Relaxed surfaces of MoAs2S (P-1)

Miller indices refer to the conventional cell with roughly a = 6.2 Å, b = 6.4 Å, c = 8.3 Å, alpha = 78.9°, beta = 93.3°, gamma = 90.0°. A slab's termination, or an adsorbate's site, needn't be the most stable one. Unless it was free, the lattice is the bulk crystal's, which may come from another functional.

A (001) slab (16 As, 8 Mo and 8 S atoms), relaxed in r2SCAN with the first 16 atoms held:
32
Lattice="6.2985 0 0 0.0015 6.2935 0 0 0 29.126" pbc="T T F"
S 2.358 0.734 5.998
S 5.495 0.736 5.998
As 0.782 3.841 6.451
As 3.923 3.825 6.527
Mo 0.778 1.396 7.61
Mo 3.926 1.397 7.63
Mo 2.348 5.484 7.864
Mo 5.508 5.483 7.86
As 2.327 3.081 8.93
As 5.53 3.081 8.927
S 0.778 6.166 9.476
S 3.929 6.161 9.477
As 2.039 2.507 11.407
As 5.816 2.509 11.402
As 2.665 4.706 12.345
As 5.187 4.705 12.35
S 0.777 1.042 14.284
S 3.921 1.06 14.285
As 2.378 4.133 14.759
As 5.477 4.136 14.751
Mo 2.346 1.716 15.918
Mo 5.501 1.722 15.907
Mo 0.772 5.776 16.096
Mo 3.927 5.785 16.111
As 0.782 3.364 17.245
As 3.908 3.368 17.243
S 2.342 0.132 17.736
S 5.503 0.184 17.722
As 1.081 2.781 19.637
As 3.608 2.779 19.638
As 0.326 4.784 20.81
As 4.359 4.78 20.813

A (001) slab with H added as an adsorbate (16 As, 1 H, 8 Mo and 8 S atoms), relaxed in r2SCAN with the first 16 atoms held:
33
Lattice="0.0015 6.2935 0 -6.2985 0 0 0 0 29.126" pbc="T T F"
As -5.977 4.801 5.82
As -1.942 4.797 5.817
As -5.218 2.798 6.993
As -2.693 2.793 6.991
S -3.959 0.141 8.916
S -0.795 0.172 8.92
As -5.512 3.378 9.386
As -2.396 3.379 9.385
Mo -2.373 5.785 10.537
Mo -5.526 5.777 10.559
Mo -3.952 1.735 10.726
Mo -0.799 1.743 10.705
As -3.921 4.139 11.878
As -0.825 4.138 11.877
S -2.368 1.072 12.345
S -5.532 1.068 12.35
As -3.632 4.701 14.287
As -1.109 4.703 14.282
As -4.27 2.515 15.237
As -0.472 2.517 15.237
S -5.519 6.165 17.166
S -2.37 6.174 17.172
As -3.997 3.103 17.665
As -0.745 3.103 17.663
Mo -3.948 5.511 18.792
Mo -0.792 5.511 18.791
Mo -5.52 1.425 19.005
Mo -2.371 1.437 19
As -2.371 3.855 20.132
As -5.52 3.872 20.245
S -3.948 0.783 20.631
S -0.794 0.783 20.631
H -2.372 4.063 21.629

A (001) slab with H added as an adsorbate (16 As, 1 H, 8 Mo and 8 S atoms), relaxed in r2SCAN with the first 16 atoms held:
33
Lattice="0.0015 6.2935 0 -6.2985 0 0 0 0 29.126" pbc="T T F"
As -5.977 4.801 5.82
As -1.942 4.797 5.817
As -5.218 2.798 6.993
As -2.693 2.793 6.991
S -3.959 0.141 8.916
S -0.795 0.172 8.92
As -5.512 3.378 9.386
As -2.396 3.379 9.385
Mo -2.373 5.785 10.537
Mo -5.526 5.777 10.559
Mo -3.952 1.735 10.726
Mo -0.799 1.743 10.705
As -3.921 4.139 11.878
As -0.825 4.138 11.877
S -2.368 1.072 12.345
S -5.532 1.068 12.35
As -3.635 4.706 14.285
As -1.113 4.708 14.28
As -4.27 2.524 15.242
As -0.476 2.527 15.243
S -5.523 6.152 17.121
S -2.374 6.162 17.115
As -3.971 3.11 17.666
As -0.774 3.109 17.665
Mo -3.95 5.501 18.746
Mo -0.796 5.5 18.746
Mo -2.375 1.429 18.929
Mo -5.525 1.401 18.963
As -2.376 3.861 20.203
H -5.53 2.761 20.322
As -5.526 4.32 20.55
S -3.926 0.786 20.579
S -0.824 0.785 20.579

A (001) slab with OH added as an adsorbate (16 As, 1 H, 8 Mo, 1 O and 8 S atoms), relaxed in r2SCAN with the first 16 atoms held:
34
Lattice="0.0015 6.2935 0 -6.2985 0 0 0 0 29.126" pbc="T T F"
As -5.977 4.801 5.82
As -1.942 4.797 5.817
As -5.218 2.798 6.993
As -2.693 2.793 6.991
S -3.959 0.141 8.916
S -0.795 0.172 8.92
As -5.512 3.378 9.386
As -2.396 3.379 9.385
Mo -2.373 5.785 10.537
Mo -5.526 5.777 10.559
Mo -3.952 1.735 10.726
Mo -0.799 1.743 10.705
As -3.921 4.139 11.878
As -0.825 4.138 11.877
S -2.368 1.072 12.345
S -5.532 1.068 12.35
As -3.632 4.696 14.287
As -1.109 4.697 14.283
As -4.262 2.509 15.235
As -0.475 2.51 15.237
S -5.518 6.175 17.147
S -2.369 6.197 17.132
As -3.929 3.107 17.648
As -0.807 3.108 17.648
Mo -3.928 5.516 18.757
Mo -0.809 5.516 18.757
Mo -5.519 1.428 18.995
Mo -2.369 1.437 18.977
As -5.519 3.831 20.079
As -2.369 3.895 20.214
S -3.93 0.777 20.613
S -0.809 0.777 20.613
O -5.513 3.913 21.858
H -5.501 4.836 22.145

A (001) slab with OH added as an adsorbate (16 As, 1 H, 8 Mo, 1 O and 8 S atoms), relaxed in r2SCAN with the first 16 atoms held:
34
Lattice="0.0015 6.2935 0 -6.2985 0 0 0 0 29.126" pbc="T T F"
As -5.977 4.801 5.82
As -1.942 4.797 5.817
As -5.218 2.798 6.993
As -2.693 2.793 6.991
S -3.959 0.141 8.916
S -0.795 0.172 8.92
As -5.512 3.378 9.386
As -2.396 3.379 9.385
Mo -2.373 5.785 10.537
Mo -5.526 5.777 10.559
Mo -3.952 1.735 10.726
Mo -0.799 1.743 10.705
As -3.921 4.139 11.878
As -0.825 4.138 11.877
S -2.368 1.072 12.345
S -5.532 1.068 12.35
As -3.631 4.708 14.279
As -1.108 4.711 14.276
As -4.269 2.515 15.224
As -0.484 2.524 15.237
S -5.506 6.195 17.104
S -2.411 6.198 17.059
As -4.003 3.092 17.621
As -0.731 3.122 17.643
Mo -3.907 5.506 18.699
Mo -0.804 5.549 18.689
Mo -2.355 1.446 18.885
Mo -5.503 1.374 19.003
As -2.402 3.842 20.108
O -5.437 2.991 20.524
S -3.879 0.669 20.551
S -0.853 0.778 20.554
As -0.191 4.509 20.941
H -5.181 2.574 21.357

A (001) slab (16 As, 8 Mo and 8 S atoms), relaxed in r2SCAN with the first 16 atoms held:
32
Lattice="0.0015 6.2935 0 -6.2985 0 0 0 0 29.126" pbc="T T F"
As -5.977 4.801 5.82
As -1.942 4.797 5.817
As -5.218 2.798 6.993
As -2.693 2.793 6.991
S -3.959 0.141 8.916
S -0.795 0.172 8.92
As -5.512 3.378 9.386
As -2.396 3.379 9.385
Mo -2.373 5.785 10.537
Mo -5.526 5.777 10.559
Mo -3.952 1.735 10.726
Mo -0.799 1.743 10.705
As -3.921 4.139 11.878
As -0.825 4.138 11.877
S -2.368 1.072 12.345
S -5.532 1.068 12.35
As -3.635 4.703 14.288
As -1.109 4.708 14.283
As -4.285 2.534 15.246
As -0.456 2.539 15.248
S -5.52 6.199 17.175
S -2.369 6.191 17.173
As -3.971 3.112 17.729
As -0.769 3.112 17.729
Mo -3.951 5.515 18.788
Mo -0.788 5.514 18.79
Mo -5.52 1.428 19.042
Mo -2.372 1.425 19.023
As -2.374 3.854 20.114
As -5.519 3.871 20.205
S -3.941 0.762 20.654
S -0.802 0.764 20.654
